Relaxed surfaces of Ni3La4Ir (P-3m1)

Miller indices refer to the conventional cell with roughly a = 4.1 Å, c = 28.7 Å. A slab's termination, or an adsorbate's site, needn't be the most stable one. Unless it was free, the lattice is the bulk crystal's, which may come from another functional.

A (0001) slab (2 Ir, 8 La and 6 Ni atoms, net moment 0.1 μB), relaxed in r2SCAN:
16
Lattice="4.1383 0 0 -2.0692 3.5839 0 0 0 40.5266" pbc="T T F"
La 0 2.389 7.88
Ir 0 0 9.373
La 2.069 1.195 10.951
La 0 0 14.517
Ni 2.069 1.195 16.235
Ni 0 2.389 16.234
La 0 0 18.297
Ni 2.069 1.195 20.263
Ni 0 2.389 20.264
La 0 0 22.229
Ni 2.069 1.195 24.293
Ni 0 2.389 24.291
La 0 0 26.01
La 0 2.389 29.575
Ir 0 0 31.154
La 2.069 1.195 32.646

A (10-13) slab (8 Ir, 32 La and 24 Ni atoms, net moment 0.8 μB), relaxed in r2SCAN:
64
Lattice="4.1383 0 0 2.0692 30.6948 0 0 0 28.4008" pbc="T T F"
La 4.138 19.727 7.871
La 4.138 5.218 8.409
Ir 2.069 18.056 8.372
Ni 2.069 29.862 8.466
La 4.138 27.865 8.66
Ni 2.069 3.585 8.956
La 4.138 16.133 8.986
La 2.069 11.933 9.085
Ni 2.069 25.775 9.199
Ir 4.138 10.282 9.654
Ni 4.138 3.005 9.935
La 2.069 0.725 10.044
Ni 4.138 25.141 10.043
La 2.069 23.048 10.141
La 2.069 8.39 10.37
Ni 2.069 29.125 10.59
La 2.069 18.625 11.145
La 2.069 4.254 11.639
Ni 4.138 28.747 11.608
Ir 4.138 16.735 11.776
La 2.069 26.439 11.852
Ni 4.138 2.193 12.114
Ni 4.138 23.985 12.056
La 4.138 10.916 12.447
La 2.069 14.875 12.373
Ni 2.069 23.479 13.052
Ni 2.069 1.773 13.161
Ir 2.069 9.061 13.157
La 4.138 21.46 13.449
La 2.069 30.128 13.399
Ni 4.138 27.802 13.712
La 4.138 7.211 13.792
La 4.138 17.207 14.609
Ni 2.069 27.311 14.689
La 4.138 2.958 14.951
La 4.138 24.985 15.002
Ir 2.069 15.357 15.244
Ni 2.069 22.645 15.24
Ni 2.069 0.939 15.349
La 2.069 9.543 16.028
La 4.138 13.502 15.954
Ni 4.138 0.433 16.344
Ni 4.138 22.225 16.287
La 4.138 28.674 16.549
Ir 4.138 7.683 16.625
La 2.069 20.164 16.762
Ni 2.069 26.365 16.792
La 2.069 5.793 17.256
Ni 4.138 25.987 17.811
La 2.069 16.028 18.031
La 2.069 1.37 18.259
La 2.069 23.693 18.356
Ni 2.069 29.972 18.357
Ni 4.138 21.413 18.465
Ir 4.138 14.136 18.747
Ni 4.138 29.338 19.202
La 2.069 12.485 19.316
La 4.138 8.285 19.415
Ni 2.069 20.833 19.445
La 2.069 27.248 19.74
Ni 4.138 25.251 19.934
Ir 2.069 6.362 20.029
La 4.138 19.2 19.992
La 4.138 4.691 20.529

A (01-13) slab (8 Ir, 32 La and 24 Ni atoms, net moment 1.9 μB), relaxed in r2SCAN with the first 36 atoms held:
64
Lattice="4.1383 0 0 -2.0692 30.6948 0 0 0 31.7576" pbc="T T F"
Ir 0 10.208 12.061
Ni 0 2.939 12.229
Ni 2.069 25.245 12.815
Ir 2.069 17.976 12.983
La 0 27.598 13.211
Ni 2.069 3.358 13.347
Ni 2.069 29.859 13.641
La 2.069 9.171 13.724
La 0 12.492 13.758
La 0 5.379 13.867
La 0 24.06 14.534
La 0 16.948 14.643
La 2.069 20.268 14.676
Ni 0 30.276 14.76
Ni 2.069 26.081 15.053
La 0 1.842 15.19
Ir 2.069 11.463 15.418
Ni 2.069 4.194 15.586
Ni 0 26.501 16.172
Ir 0 19.232 16.339
La 2.069 28.853 16.567
Ni 0 4.614 16.704
Ni 2.069 0.419 16.998
La 0 10.427 17.081
La 2.069 13.747 17.115
La 2.069 6.635 17.224
La 2.069 25.315 17.891
La 2.069 18.203 18
La 0 21.524 18.033
Ni 0 0.836 18.117
Ni 0 27.337 18.41
La 2.069 3.097 18.547
Ir 0 12.719 18.775
Ni 0 5.45 18.943
Ni 2.069 27.756 19.529
Ir 2.069 20.487 19.696
La 0 21.969 7.947
La 2.069 18.111 8.04
Ni 2.069 23.663 8.597
Ir 0 17.006 9.405
Ni 0 24.181 9.576
La 2.069 26.456 9.954
La 2.069 11.212 10.621
Ni 0 28.492 10.655
La 2.069 15.807 11.047
La 2.069 22.818 11.212
La 0 19.093 11.33
Ni 2.069 29.063 11.502
Ni 0 24.894 11.765
La 2.069 0.656 11.911
La 0 30.039 19.847
Ni 2.069 5.801 19.993
Ni 0 1.632 20.255
La 2.069 11.601 20.428
La 0 7.876 20.546
La 0 14.888 20.71
Ni 2.069 2.202 21.102
La 0 19.482 21.136
La 0 4.239 21.804
Ni 2.069 6.513 22.182
Ir 2.069 13.689 22.352
Ni 0 7.032 23.16
La 0 12.583 23.717
La 2.069 8.725 23.811

A (10-11) slab (6 Ir, 24 La and 18 Ni atoms), relaxed in r2SCAN:
48
Lattice="4.1383 0 0 2.0692 28.9727 0 0 0 27.4356" pbc="T T F"
La 4.138 18.903 7.941
Ir 2.069 17.436 8.867
Ni 4.138 24.217 8.899
Ni 4.138 28.091 9.246
Ni 2.069 3.045 9.602
La 2.069 22.431 9.584
La 4.138 15.708 9.89
La 2.069 26.109 9.962
La 4.138 0.93 10.301
La 2.069 11.656 10.463
La 4.138 4.609 10.62
Ni 4.138 23.889 11.15
Ir 4.138 10.148 11.326
La 2.069 18.616 11.455
Ni 4.138 27.877 11.489
Ni 2.069 2.884 11.866
Ni 2.069 23.682 12.198
La 2.069 8.37 12.274
Ir 4.138 16.923 12.488
Ni 2.069 27.766 12.563
Ni 4.138 2.84 12.927
La 4.138 21.816 13.214
La 2.069 15.181 13.418
La 4.138 25.66 13.53
La 2.069 0.653 13.905
La 4.138 11.132 14.017
La 2.069 4.497 14.221
Ni 2.069 23.472 14.509
Ir 2.069 9.389 14.947
Ni 2.069 27.519 14.872
Ni 4.138 2.631 15.238
La 4.138 17.942 15.161
Ni 4.138 23.429 15.569
Ni 4.138 27.408 15.946
La 4.138 7.697 15.98
Ir 2.069 16.165 16.11
Ni 2.069 2.423 16.286
La 2.069 21.704 16.816
La 4.138 14.656 16.972
La 2.069 25.383 17.135
La 4.138 0.203 17.473
La 2.069 10.604 17.546
Ni 4.138 23.267 17.833
La 4.138 3.882 17.852
Ni 4.138 27.195 18.19
Ni 2.069 2.096 18.537
Ir 4.138 8.876 18.568
La 2.069 7.41 19.495

A (11-20) slab (10 Ir, 40 La and 30 Ni atoms, net moment 1.5 μB), relaxed in r2SCAN:
80
Lattice="7.1678 0 0 0 28.7502 0 0 0 23.9167" pbc="T T F"
La 6.002 9.458 7.788
Ir 3.785 10.913 7.769
Ir 3.383 17.837 7.769
La 1.165 19.292 7.788
La 1.506 12.463 7.906
La 5.662 16.287 7.906
La 3.59 1.896 8
Ni 1.177 4.038 8.031
Ni 5.97 4.051 7.995
La 3.614 5.556 7.956
La 3.554 23.194 7.956
Ni 1.198 24.699 7.995
Ni 5.991 24.712 8.031
La 3.578 26.854 8
Ni 5.986 0.004 8.052
Ni 1.182 28.746 8.052
La 0.008 1.97 9.831
La 0.008 5.799 9.832
La 2.647 9.356 9.782
Ir 0.202 10.896 9.757
La 4.94 12.446 9.802
La 2.228 16.304 9.802
Ir 6.966 17.854 9.757
La 4.521 19.394 9.782
La 7.16 22.952 9.832
La 7.16 26.78 9.831
Ni 4.772 0.005 9.996
Ni 2.405 3.997 9.995
Ni 4.795 3.993 10.003
Ni 2.372 24.757 10.003
Ni 4.763 24.753 9.995
Ni 2.396 28.745 9.996
Ni 6.01 0.006 11.958
La 3.585 1.982 11.958
Ni 1.169 4.094 11.958
Ni 6.033 4.1 11.958
La 3.608 5.844 11.958
La 6.201 9.399 11.958
Ir 3.792 10.876 11.958
La 1.421 12.399 11.958
La 5.747 16.352 11.958
Ir 3.376 17.874 11.958
La 0.966 19.352 11.958
La 3.56 22.906 11.958
Ni 1.135 24.65 11.958
Ni 5.999 24.656 11.958
La 3.582 26.768 11.958
Ni 1.158 28.744 11.958
Ni 4.772 0.005 13.921
Ni 2.405 3.997 13.921
Ni 4.795 3.993 13.914
Ni 2.372 24.757 13.914
Ni 4.763 24.753 13.921
Ni 2.396 28.745 13.921
La 0.008 1.97 14.085
La 0.008 5.799 14.085
La 2.647 9.356 14.135
La 4.94 12.446 14.115
La 2.228 16.304 14.115
La 4.521 19.394 14.135
La 7.16 22.952 14.085
La 7.16 26.78 14.085
Ir 0.202 10.896 14.16
Ir 6.966 17.854 14.16
Ni 5.986 0.004 15.865
La 3.59 1.896 15.916
Ni 1.177 4.038 15.886
Ni 5.97 4.051 15.921
Ni 1.198 24.699 15.921
Ni 5.991 24.712 15.886
La 3.578 26.854 15.916
Ni 1.182 28.746 15.865
La 3.614 5.556 15.961
La 1.506 12.463 16.011
La 5.662 16.287 16.011
La 3.554 23.194 15.961
La 6.002 9.458 16.129
Ir 3.785 10.913 16.148
Ir 3.383 17.837 16.148
La 1.165 19.292 16.129

A (01-11) slab (10 Ir, 40 La and 30 Ni atoms, net moment 3.4 μB), relaxed in r2SCAN:
80
Lattice="4.1383 0 0 -2.0692 28.9727 0 0 0 33.481" pbc="T T F"
La 0 14.262 8.485
La 0 18.296 8.524
Ni 2.069 3.583 8.761
La 2.069 26.454 8.777
Ir 2.069 12.375 8.953
La 2.069 22.835 9.412
Ni 0 28.135 9.649
Ni 0 3.726 9.721
Ir 2.069 17.054 9.82
La 0 10.627 9.952
Ni 0 24.646 9.982
La 2.069 5.658 10.338
Ni 2.069 28.587 10.657
La 2.069 1.88 11.031
Ni 2.069 24.742 11.284
La 2.069 13.328 11.527
La 0 16.415 11.68
La 2.069 19.568 11.806
Ni 0 4.231 11.967
La 0 26.969 12.131
Ir 0 11.66 12.601
La 0 23.199 12.751
Ni 0 0.262 12.854
Ni 2.069 4.492 13.031
Ir 0 18.619 13.5
Ni 2.069 25.101 13.633
La 0 6.42 13.793
Ni 2.069 0.521 13.913
La 2.069 10.194 13.857
La 0 2.693 14.603
Ni 0 25.344 14.759
La 0 13.375 14.961
La 2.069 17.353 15.039
Ni 2.069 4.997 15.332
La 2.069 27.735 15.466
La 0 20.512 15.76
Ni 2.069 0.981 16.189
Ir 2.069 11.939 16.267
La 2.069 23.959 16.316
Ni 0 5.248 16.454
Ni 0 25.941 17.026
La 2.069 7.23 17.164
Ir 2.069 19.25 17.214
Ni 0 1.235 17.292
La 0 10.677 17.721
La 2.069 3.454 18.015
Ni 2.069 26.192 18.149
La 2.069 13.837 18.442
La 0 17.814 18.52
Ni 0 5.845 18.722
La 0 28.496 18.878
Ni 0 1.695 19.568
La 2.069 20.995 19.624
La 0 24.769 19.688
Ni 2.069 6.088 19.848
Ir 0 12.571 19.981
Ni 2.069 26.697 20.45
Ni 2.069 1.955 20.627
La 0 7.991 20.73
Ir 0 19.53 20.88
La 0 4.22 21.35
Ni 0 26.958 21.514
La 2.069 11.622 21.675
La 0 14.775 21.801
La 2.069 17.861 21.954
Ni 2.069 6.447 22.197
La 0 0.336 22.45
Ni 2.069 2.603 22.824
La 2.069 25.532 23.143
Ni 0 6.543 23.499
La 0 20.562 23.529
Ir 2.069 14.135 23.661
Ni 0 3.054 23.832
Ni 0 27.463 23.76
La 2.069 8.355 24.069
Ir 2.069 18.815 24.528
La 2.069 4.736 24.704
Ni 2.069 27.606 24.72
La 0 12.893 24.957
La 0 16.928 24.996

A (10-12) slab (6 Ir, 24 La and 18 Ni atoms, net moment 1 μB), relaxed in r2SCAN:
48
Lattice="4.1383 0 0 0 29.6302 0 0 0 25.9569" pbc="T T F"
La 0 17.976 7.607
Ni 2.069 23.743 8.185
Ir 2.069 16.413 8.363
La 0 0.25 8.697
Ni 0 23.552 9.14
La 0 14.598 9.243
Ni 2.069 28.108 9.417
La 0 3.787 9.603
La 2.069 21.51 9.576
La 2.069 10.449 9.667
Ni 2.069 1.997 9.985
Ir 0 8.893 10.434
Ni 0 27.586 10.361
La 2.069 25.274 10.554
La 2.069 17.364 11.045
Ni 0 1.75 11.308
La 2.069 7.087 11.327
Ni 0 22.792 11.315
Ir 0 15.583 11.918
La 2.069 29.065 11.994
Ni 2.069 22.379 12.343
Ni 0 26.781 12.493
La 2.069 13.803 12.768
La 2.069 3.105 12.878
La 0 20.457 13.079
La 0 9.759 13.189
Ni 2.069 26.411 13.464
Ni 0 1.182 13.614
Ir 2.069 7.978 14.039
La 0 24.127 13.963
Ni 2.069 0.77 14.642
La 0 16.474 14.63
Ni 2.069 21.811 14.649
La 0 6.197 14.912
La 0 27.918 15.402
Ir 2.069 14.668 15.523
Ni 2.069 25.605 15.596
Ni 0 21.565 15.972
La 0 13.112 16.29
La 0 2.051 16.381
La 2.069 19.775 16.354
Ni 0 25.084 16.54
La 2.069 8.963 16.714
Ni 2.069 0.01 16.817
La 2.069 23.311 17.26
Ir 0 7.148 17.594
Ni 0 29.449 17.772
La 2.069 5.585 18.35
